Relaxed crystal structures

Ca7SnGe8F48 (R3), relaxed in r2SCAN:
{"group": "R3", "cell": {"a": 10.566, "c": 28.464}, "sites": [["Sn", "3a", 0, 0, -0.0024], ["Ca", "3a", 0, 0, 0.4991], ["Ca", "9b", 0.5022, 0.0025, -0.0006], ["Ca", "9b", 0.4981, -0.0022, 0.5005], ["Ge", "3a", 0, 0, 0.25], ["Ge", "3a", 0, 0, 0.75], ["Ge", "9b", 0.4988, -0.0082, 0.2484], ["Ge", "9b", 0.5003, 0.0012, 0.7503], ["F", "9b", 0.029, 0.1861, 0.049], ["F", "9b", 0.5351, 0.1884, 0.0467], ["F", "9b", 0.0378, 0.6927, 0.0451], ["F", "9b", 0.5377, 0.6859, 0.0465], ["F", "9b", 0.0272, 0.1863, 0.5452], ["F", "9b", 0.5367, 0.1869, 0.5468], ["F", "9b", 0.0312, 0.6962, 0.5423], ["F", "9b", 0.536, 0.6913, 0.5476], ["F", "9b", 0.9742, 0.7956, 0.9511], ["F", "9b", 0.4633, 0.813, 0.9532], ["F", "9b", 0.9567, 0.3051, 0.9543], ["F", "9b", 0.4794, 0.3207, 0.9497], ["F", "9b", 0.9689, 0.8158, 0.4516], ["F", "9b", 0.4648, 0.8116, 0.4533], ["F", "9b", 0.964, 0.3079, 0.4552], ["F", "9b", 0.4613, 0.3129, 0.4535]]}

Ca7AgGe7(PF6)F42 (R3), relaxed in r2SCAN:
{"group": "R3", "cell": {"a": 10.411, "c": 28.507}, "sites": [["Ag", "3a", 0, 0, -0.0002], ["Ca", "3a", 0, 0, 0.4996], ["Ca", "9b", 0.5022, 0.0081, 0.0019], ["Ca", "9b", 0.4976, -0.0081, 0.4983], ["P", "3a", 0, 0, 0.2501], ["Ge", "3a", 0, 0, 0.7501], ["Ge", "9b", 0.5017, -0.0032, 0.2496], ["Ge", "9b", 0.4984, 0.0021, 0.7505], ["F", "9b", 0.022, 0.196, 0.0502], ["F", "9b", 0.5242, 0.1948, 0.0469], ["F", "9b", 0.0357, 0.6916, 0.0459], ["F", "9b", 0.5245, 0.6823, 0.0475], ["F", "9b", 0.0285, 0.1869, 0.5467], ["F", "9b", 0.5516, 0.1976, 0.5507], ["F", "9b", 0.0259, 0.6916, 0.5436], ["F", "9b", 0.5338, 0.69, 0.5464], ["F", "9b", 0.9771, 0.8009, 0.9508], ["F", "9b", 0.4484, 0.8024, 0.9495], ["F", "9b", 0.9643, 0.3103, 0.9535], ["F", "9b", 0.478, 0.3193, 0.9517], ["F", "9b", 0.9729, 0.814, 0.4525], ["F", "9b", 0.4758, 0.8053, 0.4533], ["F", "9b", 0.9723, 0.306, 0.4572], ["F", "9b", 0.4655, 0.31, 0.4546]]}

Ca7Pb2Ge7F48 (R3), relaxed in r2SCAN:
{"group": "R3", "cell": {"a": 10.59, "c": 28.86}, "sites": [["Pb", "3a", 0, 0, -0.0017], ["Ca", "3a", 0, 0, 0.4993], ["Ca", "9b", 0.5042, 0.0099, 0.0012], ["Ca", "9b", 0.496, -0.0102, 0.4975], ["Pb", "3a", 0, 0, 0.2493], ["Ge", "3a", 0, 0, 0.7492], ["Ge", "9b", 0.4987, -0.0075, 0.2478], ["Ge", "9b", 0.5008, 0.0057, 0.7507], ["F", "9b", 0.0285, 0.1934, 0.0502], ["F", "9b", 0.5276, 0.196, 0.0462], ["F", "9b", 0.0414, 0.6926, 0.0458], ["F", "9b", 0.533, 0.6812, 0.0477], ["F", "9b", 0.0298, 0.1846, 0.5455], ["F", "9b", 0.5131, 0.1713, 0.5409], ["F", "9b", 0.0327, 0.694, 0.5426], ["F", "9b", 0.5381, 0.6912, 0.5467], ["F", "9b", 0.9715, 0.7992, 0.9496], ["F", "9b", 0.4871, 0.828, 0.9579], ["F", "9b", 0.9565, 0.3069, 0.9532], ["F", "9b", 0.4753, 0.3193, 0.9498], ["F", "9b", 0.9697, 0.8184, 0.4517], ["F", "9b", 0.4722, 0.8042, 0.452], ["F", "9b", 0.9675, 0.307, 0.4553], ["F", "9b", 0.457, 0.3109, 0.4529]]}

Ca4TiSnGe4F30 (R-3), relaxed in r2SCAN:
{"group": "R-3", "cell": {"a": 5.313, "c": 71.821}, "sites": [["Ca", "6c", 0, 0, 0.0998], ["Ca", "6c", 0, 0, 0.2991], ["Ti", "3a", 0, 0, 0], ["Sn", "3b", 0, 0, 0.5], ["Ge", "6c", 0, 0, 0.2014], ["Ge", "6c", 0, 0, 0.4003], ["F", "18f", 0.0051, 0.2791, 0.1868], ["F", "18f", 0.0151, 0.2841, 0.7841], ["F", "18f", 0.3015, 0.2672, 0.0152], ["F", "18f", 0.0283, 0.2892, 0.3858], ["F", "18f", 0.0303, 0.2904, 0.5852]]}

Cs2CaGeCl6 (Fm-3m), relaxed in r2SCAN:
{"group": "Fm-3m", "cell": {"a": 10.723}, "sites": [["Ge", "4a", 0, 0, 0], ["Ca", "4b", 0.5, 0.5, 0.5], ["Cs", "8c", 0.25, 0.25, 0.25], ["Cl", "24e", 0.2475, 0, 0]]}

Ca7Pb2Ge7F48 (P1), relaxed in r2SCAN:
{"group": "P1", "cell": {"a": 11.353, "b": 11.409, "c": 11.353, "alpha": 55.6, "beta": 55.51, "gamma": 55.62}, "sites": [["Pb", "1a", 0.0124, 0.028, -0.0238], ["Pb", "1a", 0.7539, 0.753, 0.2435], ["Ca", "1a", 0.4844, 0.0142, -0.0067], ["Ca", "1a", 0.0126, 0.4917, -0.0165], ["Ca", "1a", 0.0028, -0.0019, 0.5], ["Ca", "1a", 0.4983, 0.4998, 0.002], ["Ca", "1a", 0.4901, 0.009, 0.5066], ["Ca", "1a", 0.0115, 0.486, 0.5104], ["Ca", "1a", 0.4999, 0.4888, 0.5072], ["Ge", "1a", 0.2471, 0.2515, 0.2504], ["Ge", "1a", 0.7481, 0.2505, 0.2544], ["Ge", "1a", 0.2562, 0.744, 0.2535], ["Ge", "1a", 0.2566, 0.2686, 0.7318], ["Ge", "1a", 0.7447, 0.2517, 0.7501], ["Ge", "1a", 0.2572, 0.7466, 0.7424], ["Ge", "1a", 0.7467, 0.7523, 0.7503], ["F", "1a", 0.4113, 0.3062, 0.1434], ["F", "1a", 0.1338, 0.4163, 0.3044], ["F", "1a", 0.2957, 0.1451, 0.419], ["F", "1a", 0.0835, 0.1961, 0.3578], ["F", "1a", 0.3606, 0.0859, 0.1972], ["F", "1a", 0.1994, 0.3569, 0.0816], ["F", "1a", 0.9177, 0.3003, 0.1336], ["F", "1a", 0.6428, 0.4202, 0.298], ["F", "1a", 0.8032, 0.1503, 0.4176], ["F", "1a", 0.5791, 0.2012, 0.3708], ["F", "1a", 0.8532, 0.0776, 0.2155], ["F", "1a", 0.696, 0.3496, 0.0888], ["F", "1a", 0.4166, 0.8055, 0.146], ["F", "1a", 0.1382, 0.9109, 0.3054], ["F", "1a", 0.3047, 0.6386, 0.4209], ["F", "1a", 0.0938, 0.6866, 0.359], ["F", "1a", 0.3731, 0.5786, 0.1998], ["F", "1a", 0.2129, 0.8488, 0.0823], ["F", "1a", 0.4463, 0.2696, 0.6423], ["F", "1a", 0.1842, 0.4419, 0.7595], ["F", "1a", 0.2764, 0.1595, 0.9168], ["F", "1a", 0.0628, 0.279, 0.8175], ["F", "1a", 0.3268, 0.0915, 0.7112], ["F", "1a", 0.2367, 0.371, 0.5485], ["F", "1a", 0.9169, 0.2925, 0.6573], ["F", "1a", 0.638, 0.4147, 0.8056], ["F", "1a", 0.781, 0.1357, 0.926], ["F", "1a", 0.5734, 0.21, 0.8443], ["F", "1a", 0.8548, 0.0888, 0.6937], ["F", "1a", 0.7054, 0.3676, 0.5761], ["F", "1a", 0.4201, 0.8055, 0.6297], ["F", "1a", 0.1423, 0.9204, 0.7809], ["F", "1a", 0.3058, 0.6513, 0.9091], ["F", "1a", 0.0935, 0.6891, 0.8563], ["F", "1a", 0.3732, 0.5756, 0.6998], ["F", "1a", 0.2064, 0.8435, 0.5766], ["F", "1a", 0.9084, 0.8113, 0.6404], ["F", "1a", 0.6305, 0.9149, 0.808], ["F", "1a", 0.8059, 0.6404, 0.9124], ["F", "1a", 0.5855, 0.6924, 0.8609], ["F", "1a", 0.8619, 0.5903, 0.6918], ["F", "1a", 0.6889, 0.8634, 0.5876], ["F", "1a", 0.9472, 0.81, 0.1192], ["F", "1a", 0.6321, 0.9447, 0.3], ["F", "1a", 0.8119, 0.6311, 0.4352], ["F", "1a", 0.5621, 0.6954, 0.3686], ["F", "1a", 0.8754, 0.5621, 0.1858], ["F", "1a", 0.6933, 0.8757, 0.0535]]}

Ca7Pb2Ge7F48 (R3), relaxed in r2SCAN:
{"group": "R3", "cell": {"a": 11.08, "c": 28.042}, "sites": [["Pb", "3a", 0, 0, 0.1019], ["Ca", "3a", 0, 0, 0.508], ["Ca", "9b", 0.5051, 0.0166, -0.0012], ["Ca", "9b", 0.4838, -0.0303, 0.5023], ["Pb", "3a", 0, 0, 0.2479], ["Ge", "3a", 0, 0, 0.7485], ["Ge", "9b", 0.5066, -0.0004, 0.2516], ["Ge", "9b", 0.5082, 0.0111, 0.7501], ["F", "9b", 0.0794, 0.1893, 0.048], ["F", "9b", 0.536, 0.1981, 0.0454], ["F", "9b", 0.0621, 0.6698, 0.0504], ["F", "9b", 0.5589, 0.6846, 0.0453], ["F", "9b", 0.0548, 0.2022, 0.5429], ["F", "9b", 0.5381, 0.1748, 0.5348], ["F", "9b", 0.0368, 0.6842, 0.5468], ["F", "9b", 0.5374, 0.6996, 0.5478], ["F", "9b", 0.9552, 0.7872, 0.9583], ["F", "9b", 0.4698, 0.8323, 0.9556], ["F", "9b", 0.9507, 0.3124, 0.9513], ["F", "9b", 0.4762, 0.3179, 0.9504], ["F", "9b", 0.933, 0.8201, 0.4562], ["F", "9b", 0.4634, 0.8004, 0.4527], ["F", "9b", 0.933, 0.3182, 0.4518], ["F", "9b", 0.43, 0.3168, 0.4556]]}
